Relaxed crystal structures

Ni2Si3 (P-3m1), relaxed in r2SCAN:
{"group": "P-3m1", "cell": {"a": 3.819, "c": 4.915}, "sites": [["Ni", "2d", "1/3", "2/3", 0.1821], ["Si", "1a", 0, 0, 0], ["Si", "2d", "1/3", "2/3", 0.6482]]}

Ni7Si16 (Fm-3m), no spin, relaxed in r2SCAN:
{"group": "Fm-3m", "cell": {"a": 10.697}, "sites": [["Ni", "4b", 0.5, 0.5, 0.5], ["Ni", "24d", 0, 0.25, 0.25], ["Si", "32f", 0.1199, 0.1199, 0.1199], ["Si", "32f", 0.3748, 0.3748, 0.3748]]}

Ni2Ga3 (P-3m1), relaxed in r2SCAN:
{"group": "P-3m1", "cell": {"a": 4.017, "c": 9.754}, "sites": [["Ni", "1a", 0, 0, 0], ["Ni", "2d", "2/3", "1/3", 0.1574], ["Ni", "1b", 0, 0, 0.5], ["Ga", "2d", "1/3", "2/3", 0.0966], ["Ga", "2c", 0, 0, 0.2587], ["Ga", "2d", "2/3", "1/3", 0.4155]]}

Ni2Ga3 (P3m1), relaxed in r2SCAN:
{"group": "P3m1", "cell": {"a": 7.994, "c": 4.886}, "sites": [["Ni", "1a", 0, 0, 0.5], ["Ni", "3d", 0.1675, 0.8325, 0.14], ["Ni", "3d", 0.8339, 0.1661, 0.8408], ["Ni", "1b", "1/3", "2/3", 0.8489], ["Ga", "1a", 0, 0, -0.0008], ["Ga", "3d", 0.5051, 0.4949, -0.0044], ["Ga", "3d", 0.1721, 0.8279, 0.6381], ["Ga", "1c", "2/3", "1/3", 0.6455], ["Ga", "3d", 0.8254, 0.1746, 0.3407], ["Ga", "1b", "1/3", "2/3", 0.3498]]}

Ni2Zn3 (I4/mmm), relaxed in r2SCAN:
{"group": "I4/mmm", "cell": {"a": 2.686, "c": 16.782}, "sites": [["Ni", "4e", 0, 0, 0.5958], ["Zn", "2a", 0, 0, 0], ["Zn", "4e", 0, 0, 0.191]]}

Ni2Ga3 (Cm), relaxed in r2SCAN:
{"group": "Cm", "cell": {"a": 13.858, "b": 8.04, "c": 4.879, "beta": 89.95}, "sites": [["Ni", "2a", 0, 0, 0.5], ["Ni", "4b", 0.911, 0.2508, 0.1094], ["Ni", "2a", 0.6641, 0, 0.1066], ["Ni", "2a", 0.8332, 0, 0.8156], ["Ni", "4b", 0.0787, 0.2504, 0.8164], ["Ni", "2a", 0.3282, 0, 0.8176], ["Ga", "2a", 0.0039, 0, -0.0022], ["Ga", "2a", 0.4955, 0, -0.0396], ["Ga", "4b", 0.2438, 0.2453, -0.0369], ["Ga", "2a", 0.1675, 0, 0.6321], ["Ga", "4b", 0.91, 0.2585, 0.6095], ["Ga", "2a", 0.664, 0, 0.6062], ["Ga", "2a", 0.8266, 0, 0.3173], ["Ga", "4b", 0.0801, 0.2571, 0.3168], ["Ga", "2a", 0.3267, 0, 0.3182]]}

Ni2Ga3 (P-4c2), relaxed in r2SCAN:
{"group": "P-4c2", "cell": {"a": 5.521, "c": 9.073}, "sites": [["Ni", "2b", 0.5, 0.5, 0.25], ["Ni", "2c", 0, 0, 0], ["Ni", "4i", 0, 0.5, 0.1252], ["Ga", "4f", 0.1764, 0.1764, 0.75], ["Ga", "8j", 0.3444, 0.2182, 0.0846]]}
